Relaxed surfaces of TaCuGe2 (P4/nmm)

Miller indices refer to the conventional cell with roughly a = 3.7 Å, c = 9.0 Å. A slab's termination, or an adsorbate's site, needn't be the most stable one. Unless it was free, the lattice is the bulk crystal's, which may come from another functional.

A (112) slab (8 Cu, 16 Ge and 8 Ta atoms), relaxed in r2SCAN:
32
Lattice="5.1895 0 0 0 10.3432 0 0 0 22.2262" pbc="T T F"
Ge 0 9.779 7.344
Ge 1.291 2.544 7.564
Ge 3.899 2.544 7.564
Ge 0 5.584 7.748
Cu 1.315 7.68 7.785
Cu 3.874 7.68 7.785
Ta 2.595 4.888 7.942
Ta 2.595 0.024 7.982
Ge 2.595 8.47 9.729
Ta 0 3.703 9.906
Cu 1.266 6.368 9.944
Cu 3.924 6.368 9.944
Ge 1.295 1.289 9.959
Ge 3.894 1.289 9.959
Ta 0 9.205 10.057
Ge 2.595 4.303 10.384
Ge 0 7.271 11.842
Ta 2.595 2.368 12.169
Cu 1.329 5.206 12.283
Cu 3.86 5.206 12.283
Ta 2.595 7.871 12.32
Ge 1.299 10.284 12.267
Ge 3.89 10.284 12.267
Ge 0 3.104 12.497
Ta 0 1.206 14.244
Ta 0 6.686 14.285
Cu 1.28 3.894 14.441
Cu 3.91 3.894 14.441
Ge 2.595 5.989 14.479
Ge 1.304 9.03 14.662
Ge 3.885 9.03 14.662
Ge 2.595 1.794 14.883

A (112) slab with Cl added as an adsorbate (1 Cl, 16 Cu, 32 Ge and 16 Ta atoms), relaxed in r2SCAN with the first 32 atoms held:
65
Lattice="-10.379 0 0 -5.1895 -10.3432 0 0 0 22.2262" pbc="T T F"
Ge -10.379 -0.564 6.094
Ge -5.189 -0.564 6.094
Ge -14.278 -7.799 6.314
Ge -11.67 -7.799 6.314
Ge -9.088 -7.799 6.314
Ge -6.48 -7.799 6.314
Ge -10.379 -4.759 6.498
Ge -5.189 -4.759 6.498
Cu -11.694 -2.664 6.535
Cu -9.064 -2.664 6.535
Cu -6.505 -2.664 6.535
Cu -3.874 -2.664 6.535
Ta -12.974 -10.319 6.732
Ta -7.784 -10.319 6.732
Ta -12.974 -5.455 6.692
Ta -7.784 -5.455 6.692
Ge -7.784 -1.874 8.479
Ge -2.595 -1.874 8.479
Ge -14.273 -9.054 8.709
Ge -11.674 -9.054 8.709
Ge -9.084 -9.054 8.709
Ge -6.485 -9.054 8.709
Ta -10.379 -6.64 8.656
Ta -5.189 -6.64 8.656
Cu -11.645 -3.975 8.694
Cu -9.113 -3.975 8.694
Cu -6.455 -3.975 8.694
Cu -3.924 -3.975 8.694
Ta -10.379 -1.138 8.807
Ta -5.189 -1.138 8.807
Ge -12.974 -6.041 9.134
Ge -7.784 -6.041 9.134
Ge -10.379 -3.068 10.583
Ge -5.189 -3.081 10.648
Ta -12.97 -7.974 10.908
Ta -7.788 -7.974 10.908
Cu -11.71 -5.145 11.018
Cu -9.047 -5.145 11.018
Ge -9.08 -0.062 11.007
Ge -6.486 -0.061 11.002
Ge -3.893 -0.061 11.002
Ge -1.299 -0.062 11.007
Cu -6.498 -5.119 11.067
Cu -3.881 -5.119 11.067
Ta -7.775 -2.472 11.07
Ta -2.604 -2.472 11.07
Ge -5.189 -7.247 11.237
Ge -10.379 -7.235 11.25
Ta -5.189 -9.15 12.984
Ta -10.379 -9.141 12.975
Ta -10.379 -3.661 13.017
Cu -11.656 -6.477 13.197
Cu -9.102 -6.477 13.198
Cu -6.487 -6.494 13.175
Cu -3.892 -6.494 13.175
Ge -7.82 -4.393 13.171
Ge -2.559 -4.393 13.171
Ta -5.189 -3.648 13.298
Ge -9.075 -1.319 13.414
Ge -6.516 -1.26 13.37
Ge -3.862 -1.26 13.37
Ge -1.304 -1.319 13.414
Ge -12.975 -8.575 13.629
Ge -7.783 -8.574 13.629
Cl -5.189 -3.992 15.58

A (112) slab with Cl added as an adsorbate (1 Cl, 16 Cu, 32 Ge and 16 Ta atoms), relaxed in r2SCAN with the first 32 atoms held:
65
Lattice="-10.379 0 0 -5.1895 -10.3432 0 0 0 22.2262" pbc="T T F"
Ge -10.379 -0.564 6.094
Ge -5.189 -0.564 6.094
Ge -14.278 -7.799 6.314
Ge -11.67 -7.799 6.314
Ge -9.088 -7.799 6.314
Ge -6.48 -7.799 6.314
Ge -10.379 -4.759 6.498
Ge -5.189 -4.759 6.498
Cu -11.694 -2.664 6.535
Cu -9.064 -2.664 6.535
Cu -6.505 -2.664 6.535
Cu -3.874 -2.664 6.535
Ta -12.974 -10.319 6.732
Ta -7.784 -10.319 6.732
Ta -12.974 -5.455 6.692
Ta -7.784 -5.455 6.692
Ge -7.784 -1.874 8.479
Ge -2.595 -1.874 8.479
Ge -14.273 -9.054 8.709
Ge -11.674 -9.054 8.709
Ge -9.084 -9.054 8.709
Ge -6.485 -9.054 8.709
Ta -10.379 -6.64 8.656
Ta -5.189 -6.64 8.656
Cu -11.645 -3.975 8.694
Cu -9.113 -3.975 8.694
Cu -6.455 -3.975 8.694
Cu -3.924 -3.975 8.694
Ta -10.379 -1.138 8.807
Ta -5.189 -1.138 8.807
Ge -12.974 -6.041 9.134
Ge -7.784 -6.041 9.134
Ge -10.379 -3.059 10.579
Ge -5.189 -3.097 10.614
Ta -12.982 -7.974 10.932
Ta -7.775 -7.974 10.932
Cu -11.697 -5.146 11.007
Cu -9.061 -5.146 11.007
Ta -7.778 -2.47 11.04
Ta -2.601 -2.47 11.04
Ge -9.08 -0.065 11.005
Ge -6.488 -0.062 11.014
Ge -3.891 -0.062 11.014
Ge -1.298 -0.065 11.005
Cu -6.511 -5.14 11.079
Cu -3.868 -5.14 11.079
Ge -10.379 -7.242 11.255
Ge -5.189 -7.227 11.263
Ta -5.189 -9.181 12.977
Ta -10.379 -9.14 12.986
Ta -10.379 -3.669 13.011
Ge -7.83 -4.339 13.146
Ge -2.549 -4.339 13.146
Ta -5.189 -3.664 13.145
Cu -11.651 -6.461 13.202
Cu -9.107 -6.461 13.202
Cu -6.524 -6.496 13.231
Cu -3.855 -6.496 13.231
Ge -9.07 -1.329 13.401
Ge -6.504 -1.317 13.41
Ge -3.875 -1.317 13.41
Ge -1.309 -1.329 13.401
Ge -12.969 -8.603 13.639
Ge -7.788 -8.603 13.639
Cl -5.189 -5.288 15.027
